Relaxed structures: P63/mmc Ru(0001) on Fd-3m SrPd2(111)

4 cells of Ru(0001) on 1 of SrPd2(111), with [1-210] along [10-1]; the film is strained by +2.6% and +2.6% in the plane and −1.1% along its normal. The learned potential PET-MAD placed the film on the substrate, for up to three pairs of terminations. DFT then relaxed up to 6 Å on each side of the interface, with the rest of the substrate held and the rest of the film rigid, and the same atoms of each slab alone.

The interface (Pd12Ru24Sr6), relaxed in r2SCAN+rVV10:
42
Lattice="5.5391 0 0 -2.7696 4.797 0 0 0 38.4" pbc="T T F"
Sr 0.002 3.2 6.511
Pd 1.374 0.793 8.125
Pd 4.165 0.796 8.123
Pd 2.769 3.214 8.123
Sr -0.001 3.199 9.851
Pd 2.771 1.6 10.369
Sr 2.766 4.796 10.939
Pd 2.77 0 12.623
Pd -1.385 2.398 12.623
Pd 1.385 2.398 12.623
Sr -2.769 4.795 14.347
Pd 0.002 3.196 14.848
Sr 2.773 1.595 15.475
Pd 0.003 1.608 17.103
Pd -1.377 3.992 17.101
Pd 1.377 3.988 17.103
Sr 2.771 1.597 18.874
Pd 5.538 0 19.308
Ru 0.01 3.191 21.492
Ru 1.323 0.762 21.558
Ru 4.232 0.753 21.563
Ru 2.769 3.268 21.558
Ru -1.373 2.405 23.542
Ru 1.375 2.402 23.541
Ru -0.002 4.781 23.542
Ru -2.761 4.79 23.598
Ru 4.151 0.799 25.649
Ru 1.407 0.803 25.653
Ru 0.009 3.191 25.661
Ru 2.776 3.174 25.654
Ru 1.384 2.397 27.76
Ru 4.154 2.397 27.76
Ru 0 4.795 27.76
Ru 2.769 4.795 27.76
Ru 1.383 0.799 29.886
Ru 4.153 0.799 29.886
Ru -0.001 3.197 29.886
Ru 2.768 3.197 29.886
Ru 1.384 2.398 31.908
Ru 4.154 2.398 31.908
Ru -0.001 4.796 31.908
Ru 2.769 4.796 31.908

The strained slab of P63/mmc Ru(0001) alone (Ru24), relaxed in r2SCAN+rVV10:
24
Lattice="5.5391 0 0 -2.7696 4.797 0 0 0 24" pbc="T T F"
Ru 1.4 0.79 6.836
Ru 4.169 0.79 6.836
Ru 0.015 3.189 6.836
Ru 2.784 3.189 6.836
Ru -1.377 2.393 8.835
Ru 1.393 2.393 8.835
Ru -2.762 4.792 8.835
Ru 0.008 4.792 8.835
Ru 1.401 0.79 10.941
Ru 4.171 0.79 10.941
Ru 0.016 3.188 10.941
Ru 2.786 3.188 10.941
Ru -1.377 2.394 13.042
Ru 1.393 2.394 13.042
Ru -2.762 4.792 13.042
Ru 0.008 4.792 13.042
Ru 1.392 0.796 15.168
Ru 4.161 0.796 15.168
Ru 0.007 3.194 15.168
Ru 2.776 3.194 15.168
Ru -1.377 2.394 17.191
Ru 1.392 2.394 17.191
Ru -2.762 4.793 17.191
Ru 0.008 4.793 17.191

The interface (Pd12Ru24Sr6), relaxed in r2SCAN+rVV10:
42
Lattice="5.5391 0 0 -2.7696 4.797 0 0 0 40.32" pbc="T T F"
Pd 0.001 0.004 7.216
Sr -0.002 3.192 7.454
Pd 1.393 0.801 9.36
Pd 4.148 0.802 9.36
Pd 2.77 3.19 9.358
Sr -0.002 3.196 10.962
Pd 2.77 1.599 11.579
Sr 2.767 4.794 12.112
Pd 2.77 0 13.808
Pd -1.385 2.398 13.808
Pd 1.385 2.398 13.808
Sr 0 0.001 15.498
Pd -0.004 3.201 16.026
Sr 2.771 1.599 16.627
Pd 0.009 1.591 18.247
Pd 1.397 3.996 18.247
Pd -1.385 3.999 18.261
Sr 2.809 1.594 20.04
Ru -0.579 1.248 22.786
Ru -2.01 3.7 22.789
Ru 0.757 3.652 22.758
Ru 2.076 1.24 22.855
Ru 0.731 0.455 24.839
Ru 3.527 0.451 24.803
Ru -0.635 2.865 24.79
Ru 2.126 2.882 24.807
Ru -0.641 1.268 26.91
Ru 2.144 1.265 26.902
Ru -2.014 3.649 26.91
Ru 0.747 3.657 26.91
Ru 0.744 0.466 29.013
Ru 3.513 0.466 29.013
Ru -0.641 2.865 29.013
Ru 2.128 2.865 29.013
Ru -0.642 1.267 31.138
Ru 2.127 1.267 31.138
Ru -2.027 3.665 31.138
Ru 0.743 3.665 31.138
Ru 0.743 0.467 33.161
Ru 3.513 0.467 33.161
Ru -0.641 2.866 33.161
Ru 2.128 2.866 33.161
